Relaxed structures: Fm-3m Al(100) on Ia-3 Y2O3(110)

19 cells of Al(100) on 2 of Y2O3(110), with [01-2] along [1-1-1]; the film is strained by +3.7% and +1.7% in the plane and −2.5% along its normal. The learned potential PET-MAD placed the film on the substrate, for up to three pairs of terminations. DFT then relaxed up to 6 Å on each side of the interface, with the rest of the substrate held and the rest of the film rigid, and the same atoms of each slab alone.

The interface (Al114O120Y80), relaxed in r2SCAN+rVV10:
314
Lattice="9.167 0 0 3.0557 17.2855 0 0 0 43.2" pbc="T T F"
O 5.155 0.825 6.84
O 2.099 9.467 6.84
Y 1.737 5.123 6.887
O 3.927 5.138 6.927
O 5.423 8.007 6.853
Y 7.848 13.765 6.887
O 10.038 13.781 6.927
O 11.534 16.65 6.853
O 8.736 5.522 7.05
O 5.68 14.165 7.05
Y 4.38 2.929 7.088
Y 7.414 7.263 7.101
Y 10.492 11.571 7.088
Y 4.358 15.906 7.101
O 2.05 3.072 7.173
O 6.492 3.271 7.236
O 8.161 11.714 7.173
O 3.436 11.913 7.236
Y 7.308 1.183 7.261
Y 4.252 9.826 7.261
Y 4.395 6.605 8.466
O 8.41 8.548 8.466
Y 10.506 15.248 8.466
O 5.354 17.19 8.466
O 2.039 6.404 8.596
O 8.15 15.047 8.596
Y 7.67 4.283 8.716
Y 4.615 12.926 8.716
O 8.678 2.272 8.75
Y 10.669 8.625 8.783
O 5.622 10.914 8.75
Y 7.613 17.268 8.783
O 6.604 6.33 8.872
O 3.549 14.972 8.872
O 6.793 0.095 9.119
Y 1.686 2.013 9.069
O 4.019 2.173 9.111
O 3.738 8.737 9.119
Y 7.798 10.656 9.069
O 10.13 10.816 9.111
O 6.594 3.25 10.53
O 4.067 5.609 10.509
Y 7.839 7.403 10.482
O 3.539 11.893 10.53
O 10.178 14.252 10.509
Y 4.783 16.046 10.482
O 8.694 5.261 10.614
O 5.639 13.904 10.614
Y 7.82 1.367 10.693
Y 1.728 5.679 10.712
Y 4.764 10.01 10.693
Y 7.839 14.322 10.712
O 2.052 3.471 10.779
O 8.163 12.114 10.779
O 0.85 0.788 10.868
Y 4.398 3.395 10.933
O 10.002 7.836 10.855
O 6.962 9.431 10.868
Y 10.509 12.037 10.933
O 6.947 16.478 10.855
O 3.917 8.638 12.243
O 10.028 17.281 12.243
Y 7.441 4.462 12.319
O 6.838 6.713 12.324
Y 4.385 13.105 12.319
O 3.783 15.356 12.324
O 3.783 1.839 12.481
O 9.894 10.482 12.481
Y 1.528 2.161 12.562
O 8.44 2.482 12.643
Y 4.583 6.482 12.562
Y 7.639 10.803 12.562
O 5.385 11.125 12.643
Y 10.695 15.125 12.562
O 2.329 6.251 12.8
Y 1.726 8.502 12.805
O 8.44 14.893 12.8
Y 7.838 17.145 12.805
O 5.25 4.326 12.881
O 11.361 12.969 12.881
Y 7.838 0.94 14.19
Y 4.782 9.583 14.19
O 2.194 3.515 14.269
O 8.306 5.123 14.278
O 8.306 12.158 14.269
O 5.25 13.766 14.278
O 0.994 0.853 14.351
Y 4.385 2.96 14.433
Y 7.441 7.282 14.433
O 7.106 9.496 14.351
Y 10.496 11.603 14.433
Y 4.385 15.924 14.433
O 9.64 7.704 14.515
O 6.584 16.347 14.515
O 5.638 1.08 14.597
O 5.117 7.377 14.588
O 2.583 9.722 14.597
O 11.228 16.02 14.588
Y 1.329 5.542 14.676
Y 7.441 14.185 14.676
O 5.385 4.231 15.985
O 2.329 12.874 15.985
O 8.173 2.119 16.066
Y 1.329 2.301 16.061
O 5.117 10.761 16.066
Y 7.441 10.944 16.061
O 2.583 6.624 16.223
O 8.694 15.267 16.223
Y 4.583 0 16.304
Y 7.639 4.321 16.304
Y 1.528 8.643 16.304
Y 4.583 12.964 16.304
O 3.529 2.018 16.386
O 9.64 10.661 16.386
Y 4.782 6.342 16.547
O 7.106 6.524 16.542
Y 10.894 14.984 16.547
O 4.05 15.167 16.542
O 9.894 4.412 16.623
O 6.838 13.055 16.623
Y 4.782 3.101 17.932
Y 10.893 11.743 17.932
O 0.994 1.265 18.02
O 9.64 7.563 18.012
O 7.106 9.908 18.02
O 6.584 16.206 18.012
O 5.638 0.939 18.093
O 2.583 9.582 18.093
Y 7.838 1.361 18.175
Y 1.726 5.683 18.175
Y 4.782 10.004 18.175
Y 7.838 14.325 18.175
O 6.973 3.52 18.331
O 3.917 5.128 18.339
O 5.117 7.79 18.258
O 3.917 12.163 18.331
O 10.028 13.77 18.339
O 11.228 16.432 18.258
Y 7.441 7.703 18.419
Y 4.385 16.346 18.419
O 0.865 4.297 19.721
O 7.002 12.961 19.747
Y 4.378 0.143 19.829
Y 10.493 8.785 19.812
O 3.82 2.396 19.856
O 6.856 6.143 19.949
O 9.92 11.068 19.856
Y 4.596 6.45 20.041
Y 7.666 10.803 20.032
O 3.783 14.81 19.972
Y 10.702 15.124 20.049
Y 1.53 2.146 20.062
O 2.352 6.814 20.098
O 8.444 15.451 20.154
O 2.195 0.006 20.328
O 8.414 1.903 20.287
Y 7.851 4.147 20.28
O 8.306 8.654 20.305
O 5.402 10.59 20.253
Y 4.798 12.845 20.258
Y 1.771 5.272 21.669
Y 7.875 13.895 21.692
O 4.101 5.164 21.844
O 5.23 7.822 21.762
O 2.136 9.493 21.803
O 10.142 13.819 21.84
O 11.316 16.483 21.79
O 5.16 0.761 21.899
Y 7.474 7.267 21.866
Y 4.386 2.958 21.986
O 6.578 3.379 22.041
Y 4.325 9.84 22.032
Y 10.499 11.623 22.005
O 3.559 12.025 21.984
Y 4.383 15.941 21.955
O 2.138 3.064 22.082
O 8.72 5.369 22.066
O 8.178 11.679 22.112
O 5.708 14.068 22.056
Y 7.418 1.203 22.214
O 2.189 6.663 23.25
O 8.507 8.636 23.215
O 2.355 0.047 23.316
O 8.799 2.369 23.394
Y 4.337 6.687 23.535
O 3.442 14.715 23.528
Y 10.575 15.253 23.546
O 5.586 10.816 23.61
Y 7.759 4.253 23.69
O 6.632 6.305 23.719
Y 4.668 13.028 23.667
O 8.21 14.977 23.732
Y 10.658 8.58 23.805
Y 1.674 1.984 23.932
Y 7.798 10.502 23.923
Y 7.515 17.226 23.862
O 3.78 8.911 24.097
O 6.743 0.051 24.177
O 10.092 10.848 24.246
O 4.034 2.197 24.257
Al 4.731 10.077 25.074
Al 7.074 6.982 25.304
Al 8.094 14.338 25.457
Al 4.345 3.066 25.826
Al 6.904 0.196 25.963
Al 10.155 11.057 26.064
Al 1.783 4.269 26.445
Al 5.525 14.915 26.383
Al 10.869 13.669 26.461
Al 7.088 2.796 26.591
Al 5.058 5.755 26.56
Al 2.59 7.011 26.648
Al 9.169 8.086 26.646
Al 7.238 11.941 26.597
Al 4.318 12.348 26.602
Al 3.053 16.205 26.57
Al 8.341 5.199 26.685
Al 6.474 9.096 26.724
Al 0.567 1.637 26.77
Al 7.691 16.292 27.459
Al 5.238 1.622 28.196
Al 2.655 2.528 28.333
Al 1.861 9.07 28.331
Al 5.025 17.041 28.268
Al 7.187 7.07 28.445
Al 4.497 8.058 28.37
Al 8.317 10.002 28.437
Al 9.135 12.708 28.393
Al 10.114 15.362 28.397
Al 7.967 0.753 28.514
Al 5.427 10.842 28.537
Al 2.624 11.695 28.461
Al 6.425 13.591 28.542
Al 3.683 14.359 28.459
Al 9.055 3.484 28.585
Al 6.243 4.398 28.56
Al 3.463 5.227 28.572
Al 9.977 6.208 28.551
Al 9.19 17.153 30.343
Al 3.473 0.756 30.355
Al 0.761 1.613 30.367
Al 7.135 2.57 30.433
Al 4.418 3.438 30.401
Al 5.352 6.268 30.428
Al 2.653 7.189 30.402
Al 9.087 8.084 30.372
Al 6.38 8.966 30.395
Al 3.624 9.865 30.39
Al 10.046 10.806 30.41
Al 7.31 11.705 30.437
Al 4.568 12.616 30.445
Al 10.998 13.534 30.41
Al 8.273 14.468 30.355
Al 5.523 15.367 30.432
Al 11.982 16.234 30.384
Al 1.68 4.361 30.467
Al 8.098 5.327 30.454
Al 8.034 0.775 32.346
Al 5.3 1.685 32.346
Al 2.566 2.594 32.346
Al 8.999 3.504 32.346
Al 6.265 4.414 32.346
Al 3.531 5.324 32.346
Al 9.964 6.233 32.346
Al 7.23 7.143 32.346
Al 4.496 8.053 32.346
Al 1.762 8.963 32.346
Al 8.195 9.872 32.346
Al 5.461 10.782 32.346
Al 2.727 11.692 32.346
Al 9.16 12.602 32.346
Al 6.426 13.511 32.346
Al 3.692 14.421 32.346
Al 10.125 15.331 32.346
Al 7.391 16.241 32.346
Al 4.657 17.15 32.346
Al 3.451 0.775 34.315
Al 0.717 1.685 34.315
Al 7.15 2.594 34.315
Al 4.416 3.504 34.315
Al 1.682 4.414 34.315
Al 8.115 5.324 34.315
Al 5.381 6.233 34.315
Al 2.647 7.143 34.315
Al 9.08 8.053 34.315
Al 6.346 8.963 34.315
Al 3.612 9.872 34.315
Al 10.045 10.782 34.315
Al 7.311 11.692 34.315
Al 4.577 12.602 34.315
Al 11.009 13.511 34.315
Al 8.275 14.421 34.315
Al 5.542 15.331 34.315
Al 11.975 16.241 34.315
Al 9.241 17.151 34.315
Al 8.033 0.772 36.303
Al 5.299 1.682 36.303
Al 2.565 2.592 36.303
Al 8.998 3.502 36.303
Al 6.264 4.412 36.303
Al 3.53 5.321 36.303
Al 9.963 6.231 36.303
Al 7.229 7.141 36.303
Al 4.495 8.051 36.303
Al 1.761 8.96 36.303
Al 8.194 9.87 36.303
Al 5.46 10.78 36.303
Al 2.726 11.69 36.303
Al 9.159 12.599 36.303
Al 6.425 13.509 36.303
Al 3.691 14.419 36.303
Al 10.124 15.329 36.303
Al 7.39 16.238 36.303
Al 4.656 17.148 36.303

The strained slab of Fm-3m Al(100) alone (Al114), relaxed in r2SCAN+rVV10:
114
Lattice="9.167 0 0 3.0557 17.2855 0 0 0 23.04" pbc="T T F"
Al 3.489 0.786 6.616
Al 0.755 1.696 6.616
Al 7.188 2.605 6.616
Al 4.454 3.515 6.616
Al 1.72 4.425 6.616
Al 8.153 5.335 6.616
Al 5.419 6.244 6.616
Al 2.685 7.154 6.616
Al 9.118 8.064 6.616
Al 6.384 8.974 6.616
Al 3.65 9.883 6.616
Al 10.083 10.793 6.616
Al 7.349 11.703 6.616
Al 4.615 12.613 6.616
Al 11.048 13.523 6.616
Al 8.314 14.432 6.616
Al 5.58 15.342 6.616
Al 12.013 16.252 6.616
Al 9.279 17.162 6.616
Al 8.073 0.786 8.587
Al 5.339 1.696 8.587
Al 2.605 2.606 8.587
Al 9.038 3.515 8.587
Al 6.304 4.425 8.587
Al 3.57 5.335 8.587
Al 10.003 6.245 8.587
Al 7.269 7.154 8.587
Al 4.535 8.064 8.587
Al 1.801 8.974 8.587
Al 8.234 9.884 8.587
Al 5.5 10.793 8.587
Al 2.766 11.703 8.587
Al 9.199 12.613 8.587
Al 6.465 13.523 8.587
Al 3.731 14.433 8.587
Al 10.164 15.342 8.587
Al 7.43 16.252 8.587
Al 4.696 17.162 8.587
Al 3.49 0.787 10.56
Al 0.755 1.697 10.56
Al 7.188 2.606 10.56
Al 4.454 3.516 10.56
Al 1.72 4.426 10.56
Al 8.153 5.336 10.56
Al 5.419 6.245 10.56
Al 2.685 7.155 10.56
Al 9.118 8.065 10.56
Al 6.384 8.975 10.56
Al 3.65 9.884 10.56
Al 10.083 10.794 10.56
Al 7.349 11.704 10.56
Al 4.615 12.614 10.56
Al 11.048 13.524 10.56
Al 8.314 14.433 10.56
Al 5.58 15.343 10.56
Al 12.013 16.253 10.56
Al 9.279 17.163 10.56
Al 8.073 0.787 12.508
Al 5.339 1.697 12.508
Al 2.605 2.607 12.508
Al 9.038 3.517 12.508
Al 6.304 4.426 12.508
Al 3.57 5.336 12.508
Al 10.003 6.246 12.508
Al 7.269 7.156 12.508
Al 4.535 8.066 12.508
Al 1.801 8.975 12.508
Al 8.234 9.885 12.508
Al 5.5 10.795 12.508
Al 2.766 11.705 12.508
Al 9.199 12.614 12.508
Al 6.465 13.524 12.508
Al 3.731 14.434 12.508
Al 10.164 15.344 12.508
Al 7.43 16.253 12.508
Al 4.696 17.163 12.508
Al 3.489 0.787 14.477
Al 0.755 1.697 14.477
Al 7.188 2.607 14.477
Al 4.454 3.517 14.477
Al 1.72 4.426 14.477
Al 8.153 5.336 14.477
Al 5.419 6.246 14.477
Al 2.685 7.156 14.477
Al 9.118 8.066 14.477
Al 6.384 8.975 14.477
Al 3.65 9.885 14.477
Al 10.083 10.795 14.477
Al 7.349 11.705 14.477
Al 4.615 12.614 14.477
Al 11.048 13.524 14.477
Al 8.314 14.434 14.477
Al 5.58 15.344 14.477
Al 12.013 16.253 14.477
Al 9.279 17.163 14.477
Al 8.072 0.785 16.465
Al 5.338 1.695 16.465
Al 2.604 2.605 16.465
Al 9.037 3.514 16.465
Al 6.303 4.424 16.465
Al 3.569 5.334 16.465
Al 10.002 6.244 16.465
Al 7.268 7.154 16.465
Al 4.534 8.063 16.465
Al 1.8 8.973 16.465
Al 8.233 9.883 16.465
Al 5.499 10.793 16.465
Al 2.765 11.702 16.465
Al 9.198 12.612 16.465
Al 6.464 13.522 16.465
Al 3.73 14.432 16.465
Al 10.163 15.341 16.465
Al 7.429 16.251 16.465
Al 4.695 17.161 16.465

The interface (Al114O120Y80), relaxed in r2SCAN+rVV10:
314
Lattice="9.167 0 0 3.0557 17.2855 0 0 0 43.2" pbc="T T F"
O 0.858 4.26 6.735
O 6.97 12.902 6.735
O 3.828 2.338 6.798
O 9.94 10.981 6.798
Y 4.315 0.217 6.924
Y 10.426 8.86 6.924
O 6.652 5.924 6.953
O 2.449 6.985 6.996
O 3.596 14.566 6.953
O 8.56 15.627 6.996
Y 1.542 2.227 7.103
Y 4.61 6.529 7.13
Y 7.653 10.87 7.103
Y 10.722 15.171 7.13
O 2.268 0.02 7.342
O 8.508 1.963 7.306
Y 7.928 4.171 7.277
O 8.379 8.663 7.342
O 5.452 10.606 7.306
Y 4.872 12.814 7.277
Y 1.724 5.346 8.444
Y 7.836 13.989 8.444
O 5.252 0.819 8.743
O 4.039 5.229 8.721
O 5.252 7.834 8.679
O 2.197 9.462 8.743
O 10.151 13.872 8.721
O 11.364 16.477 8.679
Y 4.409 2.998 8.834
Y 7.452 7.266 8.754
Y 10.521 11.641 8.834
Y 4.396 15.909 8.754
O 2.087 3.108 9.021
O 6.603 3.384 8.976
O 8.701 5.402 8.977
O 8.198 11.751 9.021
O 3.547 12.027 8.976
O 5.646 14.044 8.977
Y 7.477 1.26 9.082
Y 4.421 9.903 9.082
O 8.435 8.544 10.391
O 5.38 17.187 10.391
O 2.057 6.441 10.466
Y 4.379 6.633 10.511
O 8.169 15.084 10.466
Y 10.491 15.276 10.511
Y 4.58 0.002 10.744
O 8.705 2.312 10.657
Y 7.652 4.332 10.729
Y 10.691 8.645 10.744
O 5.65 10.955 10.657
Y 4.597 12.975 10.729
O 6.586 6.342 10.792
O 3.531 14.985 10.792
Y 1.736 2.026 10.961
O 4.054 2.213 10.962
Y 7.847 10.668 10.961
O 10.165 10.855 10.962
O 6.852 0.077 11.053
O 3.796 8.72 11.053
O 6.584 3.242 12.43
O 4.05 5.587 12.439
Y 7.838 7.422 12.351
O 3.529 11.884 12.43
O 10.161 14.229 12.439
Y 4.782 16.065 12.351
O 8.694 5.26 12.511
O 5.638 13.903 12.511
Y 7.838 1.361 12.594
Y 1.726 5.683 12.594
Y 4.782 10.004 12.594
Y 7.838 14.325 12.594
O 2.061 3.468 12.677
O 10.028 7.841 12.749
O 8.173 12.111 12.677
O 6.973 16.484 12.749
O 0.862 0.806 12.758
Y 4.385 3.381 12.837
O 6.973 9.449 12.758
Y 10.496 12.024 12.837
O 3.917 8.638 14.146
O 10.028 17.281 14.146
Y 7.441 4.462 14.222
O 6.838 6.713 14.227
Y 4.385 13.105 14.222
O 3.783 15.356 14.227
O 3.783 1.839 14.384
O 9.894 10.482 14.384
Y 1.528 2.161 14.465
O 8.44 2.482 14.547
Y 4.583 6.482 14.465
Y 7.639 10.803 14.465
O 5.385 11.125 14.547
Y 10.695 15.125 14.465
O 2.329 6.251 14.703
Y 1.726 8.502 14.708
O 8.44 14.893 14.703
Y 7.838 17.145 14.708
O 5.25 4.326 14.784
O 11.361 12.969 14.784
Y 7.838 0.94 16.093
Y 4.782 9.583 16.093
O 2.194 3.515 16.173
O 8.306 5.123 16.181
O 8.306 12.158 16.173
O 5.25 13.766 16.181
O 0.994 0.853 16.254
Y 4.385 2.96 16.336
Y 7.441 7.282 16.336
O 7.106 9.496 16.254
Y 10.496 11.603 16.336
Y 4.385 15.924 16.336
O 9.64 7.704 16.419
O 6.584 16.347 16.419
O 5.638 1.08 16.5
O 5.117 7.377 16.492
O 2.583 9.722 16.5
O 11.228 16.02 16.492
Y 1.329 5.542 16.58
Y 7.441 14.185 16.58
O 5.385 4.231 17.888
O 2.329 12.874 17.888
O 8.173 2.119 17.97
Y 1.329 2.301 17.964
O 5.117 10.761 17.97
Y 7.441 10.944 17.964
O 2.583 6.624 18.126
O 8.694 15.267 18.126
Y 4.583 0 18.208
Y 7.639 4.321 18.208
Y 1.528 8.643 18.208
Y 4.583 12.964 18.208
O 3.529 2.018 18.289
O 9.64 10.661 18.289
O 7.106 6.524 18.445
O 4.05 15.167 18.445
O 9.894 4.412 18.527
Y 4.782 6.342 18.451
O 6.838 13.055 18.527
Y 10.894 14.984 18.451
Y 4.766 3.11 19.825
O 9.636 7.554 19.941
O 7.122 9.913 19.931
Y 10.889 11.751 19.863
O 6.574 16.214 19.896
O 5.645 0.967 19.951
O 1.004 1.275 19.952
O 2.574 9.566 20.032
Y 7.837 1.354 20.087
Y 1.741 5.684 20.091
O 5.142 7.782 20.12
Y 4.778 9.996 20.062
Y 7.837 14.329 20.074
O 11.231 16.447 20.122
O 3.898 5.138 20.195
O 3.923 12.154 20.201
O 10.011 13.772 20.214
O 6.984 3.558 20.259
Y 7.43 7.719 20.308
Y 4.377 16.341 20.305
Y 4.418 0.163 21.672
O 3.74 2.395 21.674
Y 10.459 8.765 21.723
O 9.855 10.991 21.735
O 7.011 12.992 21.7
O 0.913 4.36 21.785
O 3.799 14.806 21.849
O 6.928 6.192 21.938
Y 1.558 2.127 21.98
Y 4.582 6.48 21.95
Y 7.614 10.827 21.953
Y 10.663 15.134 21.973
O 8.401 15.477 22.015
Y 7.885 4.205 22.137
O 2.332 6.815 22.063
O 5.414 10.577 22.147
O 8.476 2.031 22.178
Y 4.742 12.799 22.176
O 8.282 8.67 22.308
O 5.281 17.27 22.331
O 5.577 1.04 23.279
O 4.015 4.95 23.358
O 5.283 7.985 23.385
O 3.356 11.784 23.442
O 9.989 13.686 23.438
O 11.482 16.612 23.388
Y 1.916 5.224 23.616
Y 7.858 13.983 23.562
Y 4.318 15.931 23.728
Y 4.506 2.916 23.767
Y 7.298 7.44 23.764
O 1.994 9.289 23.82
Y 10.442 11.658 23.814
Y 4.234 9.819 23.885
Y 7.531 1.171 23.971
O 6.737 3.582 23.969
O 5.55 14.026 24.002
O 2.16 2.866 24.072
O 8.043 11.697 24.096
O 8.766 5.539 24.438
Al 7.498 4.476 25.314
Al 1.595 8.755 25.506
Al 7.156 11.393 25.619
Al 2.055 2.343 25.804
Al 5.465 13.529 25.756
Al 9.46 6.394 26.179
Al 4.556 1.159 26.613
Al 3.844 7.582 26.639
Al 7.863 9.018 26.589
Al 2.965 13.953 26.608
Al 9.503 14.895 26.606
Al 6.844 15.805 26.573
Al 8.633 2.603 26.746
Al 2.767 4.963 26.73
Al 6.496 6.571 26.708
Al 4.065 16.941 26.689
Al 4.936 10.234 26.803
Al 2.239 11.098 26.813
Al 7.379 0.172 26.884
Al 3.758 2.987 28.436
Al 7.529 4.692 28.371
Al 7.671 13.839 28.408
Al 4.978 14.816 28.428
Al 6.424 2.09 28.519
Al 1.056 3.847 28.54
Al 4.75 5.644 28.544
Al 9.483 10.145 28.505
Al 6.812 11.14 28.483
Al 10.335 12.941 28.494
Al 2.818 0.281 28.591
Al 1.973 6.678 28.597
Al 8.483 7.404 28.61
Al 5.757 8.395 28.6
Al 3.012 9.271 28.642
Al 4.056 12.142 28.552
Al 11.421 15.665 28.617
Al 8.579 16.587 28.629
Al 9.276 1.079 28.784
Al 7.396 0.218 30.538
Al 4.679 1.15 30.536
Al 1.989 2.08 30.526
Al 8.35 2.96 30.542
Al 5.642 3.853 30.489
Al 2.906 4.772 30.521
Al 9.329 5.626 30.514
Al 6.637 6.549 30.513
Al 3.91 7.463 30.535
Al 10.321 8.437 30.547
Al 7.587 9.328 30.514
Al 4.868 10.248 30.509
Al 2.15 11.16 30.515
Al 8.571 12.03 30.476
Al 5.848 12.981 30.461
Al 3.078 13.845 30.524
Al 9.505 14.754 30.499
Al 6.769 15.656 30.499
Al 4.065 16.529 30.566
Al 2.836 0.215 32.457
Al 9.269 1.125 32.457
Al 6.535 2.035 32.457
Al 3.801 2.945 32.457
Al 1.067 3.854 32.457
Al 7.5 4.764 32.457
Al 4.766 5.674 32.457
Al 2.032 6.584 32.457
Al 8.465 7.494 32.457
Al 5.731 8.403 32.457
Al 2.997 9.313 32.457
Al 9.43 10.223 32.457
Al 6.696 11.133 32.457
Al 3.962 12.042 32.457
Al 10.395 12.952 32.457
Al 7.661 13.862 32.457
Al 4.927 14.772 32.457
Al 11.36 15.681 32.457
Al 8.626 16.591 32.457
Al 7.42 0.215 34.426
Al 4.686 1.125 34.426
Al 1.952 2.035 34.426
Al 8.384 2.945 34.426
Al 5.651 3.854 34.426
Al 2.917 4.764 34.426
Al 9.35 5.674 34.426
Al 6.615 6.584 34.426
Al 3.881 7.494 34.426
Al 10.314 8.403 34.426
Al 7.58 9.313 34.426
Al 4.846 10.223 34.426
Al 2.112 11.133 34.426
Al 8.545 12.042 34.426
Al 5.811 12.952 34.426
Al 3.077 13.862 34.426
Al 9.51 14.772 34.426
Al 6.776 15.681 34.426
Al 4.042 16.591 34.426
Al 2.835 0.213 36.414
Al 9.268 1.123 36.414
Al 6.534 2.033 36.414
Al 3.8 2.942 36.414
Al 1.066 3.852 36.414
Al 7.499 4.762 36.414
Al 4.765 5.672 36.414
Al 2.031 6.582 36.414
Al 8.464 7.491 36.414
Al 5.73 8.401 36.414
Al 2.996 9.311 36.414
Al 9.429 10.221 36.414
Al 6.695 11.13 36.414
Al 3.961 12.04 36.414
Al 10.394 12.95 36.414
Al 7.66 13.86 36.414
Al 4.926 14.769 36.414
Al 11.359 15.679 36.414
Al 8.625 16.589 36.414
